Relaxed structures from a DFT study of O2 adsorbed on Ru(0001) precovered with 1.3 chd per nm²

They can include metastable forms and reference structures, such as a clean host or a free molecule. Learned potentials proposed many of the starting structures, and made any amorphous part.

A slab (C12H16O2Ru100), relaxed in rev-vdW-DF2 with the first 50 atoms held:
130
Lattice="13.5531 0 0 -6.7765 11.7373 0 0 0 22.5" pbc="T T F"
Ru 0 1.565 6
Ru 2.711 1.565 6
Ru 5.421 1.565 6
Ru 8.132 1.565 6
Ru 10.842 1.565 6
Ru -1.355 3.912 6
Ru 1.355 3.912 6
Ru 4.066 3.912 6
Ru 6.777 3.912 6
Ru 9.487 3.912 6
Ru -2.711 6.26 6
Ru 0 6.26 6
Ru 2.711 6.26 6
Ru 5.421 6.26 6
Ru 8.132 6.26 6
Ru -4.066 8.607 6
Ru -1.355 8.607 6
Ru 1.355 8.607 6
Ru 4.066 8.607 6
Ru 6.776 8.607 6
Ru -5.421 10.955 6
Ru -2.711 10.955 6
Ru 0 10.955 6
Ru 2.711 10.955 6
Ru 5.421 10.955 6
Ru 1.355 0.782 8.138
Ru 4.066 0.782 8.138
Ru 6.777 0.782 8.138
Ru 9.487 0.782 8.138
Ru 12.198 0.782 8.138
Ru 0 3.13 8.138
Ru 2.711 3.13 8.138
Ru 5.421 3.13 8.138
Ru 8.132 3.13 8.138
Ru 10.843 3.13 8.138
Ru -1.355 5.477 8.138
Ru 1.355 5.477 8.138
Ru 4.066 5.477 8.138
Ru 6.777 5.477 8.138
Ru 9.487 5.477 8.138
Ru -2.711 7.825 8.138
Ru 0 7.825 8.138
Ru 2.711 7.825 8.138
Ru 5.421 7.825 8.138
Ru 8.132 7.825 8.138
Ru -4.066 10.172 8.138
Ru -1.355 10.172 8.138
Ru 1.355 10.172 8.138
Ru 4.066 10.172 8.138
Ru 6.777 10.172 8.138
Ru 8.128 1.567 10.243
Ru -0.001 1.56 10.26
Ru 2.706 1.565 10.272
Ru 5.426 1.57 10.265
Ru 10.847 1.583 10.279
Ru -1.362 3.909 10.27
Ru 1.36 3.913 10.269
Ru 4.063 3.91 10.273
Ru 6.787 3.908 10.268
Ru 9.486 3.919 10.267
Ru -2.713 6.26 10.267
Ru 0.01 6.268 10.268
Ru 2.72 6.272 10.255
Ru 5.418 6.255 10.271
Ru 8.129 6.273 10.266
Ru -4.071 8.614 10.263
Ru -1.362 8.609 10.268
Ru 1.367 8.614 10.274
Ru 4.078 8.606 10.279
Ru 6.771 8.605 10.282
Ru -5.417 10.957 10.284
Ru -2.722 10.955 10.271
Ru 0.003 10.957 10.284
Ru 2.702 10.955 10.276
Ru 5.422 10.962 10.284
Ru 1.357 0.782 12.338
Ru 4.069 0.784 12.337
Ru 6.751 0.775 12.32
Ru 9.473 0.786 12.323
Ru 12.245 0.807 12.325
Ru 2.755 3.104 12.335
Ru 5.394 3.139 12.318
Ru 4.067 5.445 12.346
Ru 6.796 5.472 12.307
Ru 9.472 5.5 12.346
Ru 8.174 7.832 12.329
Ru -4.068 10.176 12.337
Ru -1.36 10.227 12.33
Ru 1.3 10.162 12.328
Ru 4.087 10.203 12.338
Ru 6.806 10.195 12.334
Ru 0.009 3.186 12.37
Ru 10.849 3.15 12.435
Ru 1.377 5.397 12.367
Ru -2.675 7.785 12.38
Ru 5.455 7.809 12.409
Ru -0.077 7.897 12.388
Ru 2.683 7.877 12.442
Ru 8.086 3.121 12.469
Ru -1.249 5.527 12.482
O 0.1 4.638 13.772
O -1.363 7.133 13.771
H 9.418 0.495 14.2
H 4.25 10.514 14.19
C 4.213 6.856 14.343
C 9.866 4.132 14.356
C 8.472 3.725 14.522
H 10.095 5.213 14.5
H 4.317 5.748 14.466
C 2.881 7.401 14.533
C 2.723 8.824 14.527
C 8.144 2.335 14.573
C 10.923 3.188 14.613
C 5.382 7.671 14.578
H 1.739 9.194 14.838
H 7.135 2.089 14.915
H -1.657 3.612 14.881
H 7.758 4.473 14.876
H 2.077 6.74 14.866
H 6.284 7.12 14.873
C 3.896 9.698 14.929
C 9.213 1.33 14.961
H 11.35 1.203 15.339
H 6.021 9.589 15.349
C 10.541 1.951 15.394
C 5.137 8.93 15.383
H 3.554 10.373 15.736
H 8.805 0.695 15.77
H 4.992 8.638 16.443
H 10.453 2.243 16.462

A slab (C12H16O2Ru100), relaxed in rev-vdW-DF2 with the first 50 atoms held:
130
Lattice="13.5531 0 0 -6.7765 11.7373 0 0 0 22.5" pbc="T T F"
Ru 0 1.565 6
Ru 2.711 1.565 6
Ru 5.421 1.565 6
Ru 8.132 1.565 6
Ru 10.842 1.565 6
Ru -1.355 3.912 6
Ru 1.355 3.912 6
Ru 4.066 3.912 6
Ru 6.777 3.912 6
Ru 9.487 3.912 6
Ru -2.711 6.26 6
Ru 0 6.26 6
Ru 2.711 6.26 6
Ru 5.421 6.26 6
Ru 8.132 6.26 6
Ru -4.066 8.607 6
Ru -1.355 8.607 6
Ru 1.355 8.607 6
Ru 4.066 8.607 6
Ru 6.776 8.607 6
Ru -5.421 10.955 6
Ru -2.711 10.955 6
Ru 0 10.955 6
Ru 2.711 10.955 6
Ru 5.421 10.955 6
Ru 1.355 0.782 8.138
Ru 4.066 0.782 8.138
Ru 6.777 0.782 8.138
Ru 9.487 0.782 8.138
Ru 12.198 0.782 8.138
Ru 0 3.13 8.138
Ru 2.711 3.13 8.138
Ru 5.421 3.13 8.138
Ru 8.132 3.13 8.138
Ru 10.843 3.13 8.138
Ru -1.355 5.477 8.138
Ru 1.355 5.477 8.138
Ru 4.066 5.477 8.138
Ru 6.777 5.477 8.138
Ru 9.487 5.477 8.138
Ru -2.711 7.825 8.138
Ru 0 7.825 8.138
Ru 2.711 7.825 8.138
Ru 5.421 7.825 8.138
Ru 8.132 7.825 8.138
Ru -4.066 10.172 8.138
Ru -1.355 10.172 8.138
Ru 1.355 10.172 8.138
Ru 4.066 10.172 8.138
Ru 6.777 10.172 8.138
Ru 6.78 3.914 10.226
Ru 5.415 10.958 10.25
Ru 0.021 1.558 10.278
Ru 2.703 1.56 10.271
Ru 5.419 1.58 10.276
Ru 8.138 1.576 10.282
Ru 10.84 1.572 10.27
Ru -1.357 3.911 10.263
Ru 1.352 3.915 10.26
Ru 4.077 3.914 10.291
Ru 9.496 3.913 10.275
Ru -2.699 6.257 10.281
Ru -0.008 6.258 10.282
Ru 2.706 6.261 10.276
Ru 5.421 6.261 10.282
Ru 8.13 6.263 10.303
Ru -4.073 8.615 10.275
Ru -1.343 8.608 10.277
Ru 1.351 8.601 10.262
Ru 4.062 8.613 10.265
Ru 6.778 8.617 10.279
Ru -5.417 10.946 10.259
Ru 0.004 10.948 10.271
Ru -2.709 10.963 10.268
Ru 2.712 10.955 10.277
Ru 4.14 0.823 12.319
Ru 12.173 0.789 12.318
Ru 0.044 3.132 12.312
Ru 2.739 3.15 12.331
Ru 10.829 3.108 12.338
Ru 1.375 5.468 12.33
Ru 4.005 5.518 12.338
Ru 2.714 7.834 12.329
Ru 5.415 7.788 12.331
Ru 8.085 7.807 12.323
Ru -2.689 7.867 12.335
Ru 0.041 7.859 12.331
Ru 4.083 10.127 12.32
Ru -4.015 10.201 12.347
Ru -1.385 10.181 12.323
Ru 6.812 0.697 12.393
Ru 1.398 0.798 12.433
Ru 9.435 0.807 12.396
Ru 5.363 3.097 12.399
Ru 8.171 3.13 12.377
Ru -1.323 5.461 12.429
Ru 6.749 5.555 12.39
Ru 1.359 10.203 12.407
Ru 9.506 5.558 12.455
Ru 6.736 10.153 12.458
O 6.766 3.932 13.552
O 1.387 11.725 13.762
H 11.888 0.922 14.189
H -2.64 8.218 14.197
C -5.049 11.227 14.348
C -2.43 4.538 14.392
H 11.278 3.447 14.527
C 9.763 5.024 14.543
C 7.454 10.221 14.508
H -4.001 10.887 14.508
C 1.435 0.881 14.606
C -1.312 5.421 14.608
C 9.524 6.433 14.552
C 6.084 10.628 14.56
C 12.519 0.319 14.942
H 2.287 1.5 14.908
H 8.986 4.324 14.861
H -0.373 4.935 14.899
H 8.525 6.737 14.88
C -2.906 7.378 14.94
H 7.743 9.231 14.873
H 5.374 9.875 14.917
H -0.085 2.236 15.323
H -0.768 7.395 15.303
C 0.165 1.162 15.38
C -1.613 6.689 15.378
H 11.763 0.286 15.748
H -3.277 8.033 15.752
H 0.366 0.945 16.449
H -1.709 6.42 16.449

A slab (C12H16O2Ru100), relaxed in rev-vdW-DF2 with the first 50 atoms held:
130
Lattice="13.5531 0 0 -6.7765 11.7373 0 0 0 22.5" pbc="T T F"
Ru 0 1.565 6
Ru 2.711 1.565 6
Ru 5.421 1.565 6
Ru 8.132 1.565 6
Ru 10.842 1.565 6
Ru -1.355 3.912 6
Ru 1.355 3.912 6
Ru 4.066 3.912 6
Ru 6.777 3.912 6
Ru 9.487 3.912 6
Ru -2.711 6.26 6
Ru 0 6.26 6
Ru 2.711 6.26 6
Ru 5.421 6.26 6
Ru 8.132 6.26 6
Ru -4.066 8.607 6
Ru -1.355 8.607 6
Ru 1.355 8.607 6
Ru 4.066 8.607 6
Ru 6.776 8.607 6
Ru -5.421 10.955 6
Ru -2.711 10.955 6
Ru 0 10.955 6
Ru 2.711 10.955 6
Ru 5.421 10.955 6
Ru 1.355 0.782 8.138
Ru 4.066 0.782 8.138
Ru 6.777 0.782 8.138
Ru 9.487 0.782 8.138
Ru 12.198 0.782 8.138
Ru 0 3.13 8.138
Ru 2.711 3.13 8.138
Ru 5.421 3.13 8.138
Ru 8.132 3.13 8.138
Ru 10.843 3.13 8.138
Ru -1.355 5.477 8.138
Ru 1.355 5.477 8.138
Ru 4.066 5.477 8.138
Ru 6.777 5.477 8.138
Ru 9.487 5.477 8.138
Ru -2.711 7.825 8.138
Ru 0 7.825 8.138
Ru 2.711 7.825 8.138
Ru 5.421 7.825 8.138
Ru 8.132 7.825 8.138
Ru -4.066 10.172 8.138
Ru -1.355 10.172 8.138
Ru 1.355 10.172 8.138
Ru 4.066 10.172 8.138
Ru 6.777 10.172 8.138
Ru 2.701 10.955 10.247
Ru -0.007 1.559 10.272
Ru 2.712 1.571 10.276
Ru 5.427 1.567 10.282
Ru 8.122 1.567 10.278
Ru 10.859 1.564 10.278
Ru -1.363 3.912 10.257
Ru 1.358 3.917 10.276
Ru 4.08 3.918 10.263
Ru 6.786 3.919 10.265
Ru 9.489 3.909 10.263
Ru -2.72 6.26 10.28
Ru 0.002 6.259 10.28
Ru 2.704 6.262 10.259
Ru 5.416 6.253 10.287
Ru 8.137 6.252 10.279
Ru -4.055 8.608 10.276
Ru -1.362 8.604 10.283
Ru 1.357 8.618 10.268
Ru 4.048 8.617 10.295
Ru 6.777 8.621 10.275
Ru 5.425 10.949 10.262
Ru -5.417 10.96 10.268
Ru -2.71 10.956 10.274
Ru -0.001 10.96 10.279
Ru 1.408 0.819 12.322
Ru 4.077 0.779 12.339
Ru 6.751 0.792 12.336
Ru 9.462 0.792 12.324
Ru 0.008 3.149 12.327
Ru 2.719 3.109 12.323
Ru 5.41 3.108 12.328
Ru 8.141 3.115 12.349
Ru 10.887 3.133 12.318
Ru -1.339 5.469 12.331
Ru 1.308 5.454 12.322
Ru -2.673 7.843 12.339
Ru -0.019 7.829 12.327
Ru 5.441 7.838 12.296
Ru 8.156 7.864 12.333
Ru -4.045 10.199 12.33
Ru -1.352 10.178 12.341
Ru 1.33 10.163 12.325
Ru 6.83 10.193 12.349
Ru 12.243 0.793 12.433
Ru 4.026 5.492 12.399
Ru 6.757 5.534 12.446
Ru 9.518 5.465 12.418
Ru 2.719 7.792 12.41
Ru 4.038 10.163 12.439
H 9.195 0.914 14.203
H 8.208 8.183 14.203
O 3.605 5.933 14.279
O 3.013 7.25 14.283
C 5.765 11.142 14.343
C 8.296 4.514 14.357
H 8.426 3.41 14.483
C 6.951 5.028 14.53
C 6.749 6.447 14.526
C 4.698 10.158 14.501
C 3.339 10.595 14.55
H 6.811 10.778 14.483
C 12.285 0.798 14.613
C 9.442 5.362 14.593
H 5.748 6.766 14.836
H 4.953 9.149 14.84
C 9.808 0.288 14.95
H -0.399 1.394 14.912
H 6.156 4.349 14.853
H 10.36 4.84 14.889
C 7.897 7.351 14.939
H 2.612 9.848 14.882
H 10.798 2.18 15.348
C 11.025 1.101 15.395
C 9.161 6.618 15.39
H -3.527 7.301 15.355
H 7.535 8.014 15.747
H 9.052 0.261 15.757
H 11.225 0.867 16.46
H 9.027 6.323 16.451

A slab (C12H16Ru100), relaxed in rev-vdW-DF2 with the first 50 atoms held:
128
Lattice="13.5531 0 0 -6.7765 11.7373 0 0 0 22.5" pbc="T T F"
Ru 0 1.565 6
Ru 2.711 1.565 6
Ru 5.421 1.565 6
Ru 8.132 1.565 6
Ru 10.842 1.565 6
Ru -1.355 3.912 6
Ru 1.355 3.912 6
Ru 4.066 3.912 6
Ru 6.777 3.912 6
Ru 9.487 3.912 6
Ru -2.711 6.26 6
Ru 0 6.26 6
Ru 2.711 6.26 6
Ru 5.421 6.26 6
Ru 8.132 6.26 6
Ru -4.066 8.607 6
Ru -1.355 8.607 6
Ru 1.355 8.607 6
Ru 4.066 8.607 6
Ru 6.776 8.607 6
Ru -5.421 10.955 6
Ru -2.711 10.955 6
Ru 0 10.955 6
Ru 2.711 10.955 6
Ru 5.421 10.955 6
Ru 1.355 0.782 8.138
Ru 4.066 0.782 8.138
Ru 6.777 0.782 8.138
Ru 9.487 0.782 8.138
Ru 12.198 0.782 8.138
Ru 0 3.13 8.138
Ru 2.711 3.13 8.138
Ru 5.421 3.13 8.138
Ru 8.132 3.13 8.138
Ru 10.843 3.13 8.138
Ru -1.355 5.477 8.138
Ru 1.355 5.477 8.138
Ru 4.066 5.477 8.138
Ru 6.777 5.477 8.138
Ru 9.487 5.477 8.138
Ru -2.711 7.825 8.138
Ru 0 7.825 8.138
Ru 2.711 7.825 8.138
Ru 5.421 7.825 8.138
Ru 8.132 7.825 8.138
Ru -4.066 10.172 8.138
Ru -1.355 10.172 8.138
Ru 1.355 10.172 8.138
Ru 4.066 10.172 8.138
Ru 6.777 10.172 8.138
Ru 2.705 10.955 10.248
Ru -0.005 1.563 10.274
Ru 2.712 1.569 10.272
Ru 5.423 1.57 10.28
Ru 8.122 1.568 10.279
Ru 10.859 1.56 10.278
Ru -1.358 3.916 10.26
Ru 1.356 3.915 10.276
Ru 4.071 3.919 10.26
Ru 6.785 3.92 10.263
Ru 9.487 3.909 10.26
Ru -2.719 6.261 10.282
Ru -0.002 6.259 10.278
Ru 2.703 6.261 10.276
Ru 5.423 6.263 10.281
Ru 8.134 6.253 10.284
Ru -4.059 8.609 10.278
Ru -1.362 8.605 10.28
Ru 1.354 8.613 10.267
Ru 4.062 8.618 10.287
Ru 6.77 8.617 10.274
Ru 5.424 10.947 10.262
Ru -5.42 10.959 10.27
Ru -2.709 10.957 10.274
Ru 0 10.956 10.278
Ru 1.41 0.814 12.322
Ru 4.075 0.783 12.34
Ru 6.751 0.792 12.334
Ru 9.461 0.789 12.325
Ru 2.72 3.135 12.336
Ru 5.402 3.119 12.326
Ru 8.138 3.12 12.345
Ru 10.889 3.133 12.313
Ru 0.017 3.155 12.331
Ru -1.332 5.475 12.335
Ru 1.352 5.477 12.344
Ru 4.025 5.474 12.329
Ru -2.682 7.846 12.34
Ru -0.001 7.823 12.337
Ru 2.693 7.797 12.33
Ru 5.378 7.804 12.318
Ru 8.148 7.864 12.336
Ru -4.046 10.2 12.331
Ru -1.354 10.176 12.342
Ru 1.328 10.158 12.324
Ru 6.822 10.194 12.349
Ru 12.245 0.799 12.439
Ru 9.518 5.465 12.425
Ru 6.747 5.537 12.462
Ru 4.028 10.148 12.458
H 9.193 0.91 14.206
H 8.139 8.175 14.209
C 5.801 11.208 14.349
C 8.381 4.508 14.369
H 8.549 3.414 14.501
C 7.017 4.976 14.539
C 4.748 10.204 14.508
H 6.848 10.864 14.505
C 12.29 0.862 14.612
C 9.495 5.399 14.599
C 6.763 6.384 14.558
C 3.381 10.616 14.566
H -0.409 1.477 14.912
H 6.256 4.261 14.862
H 10.433 4.914 14.894
H 5.762 6.678 14.892
H 5.035 9.211 14.865
H 2.666 9.864 14.914
C 9.822 0.305 14.956
C 7.879 7.334 14.953
H 10.777 2.219 15.337
H -3.54 7.366 15.334
C 11.024 1.145 15.392
C 9.176 6.651 15.389
H 9.069 0.271 15.766
H 7.506 7.985 15.767
H 11.229 0.925 16.46
H 9.072 6.362 16.455
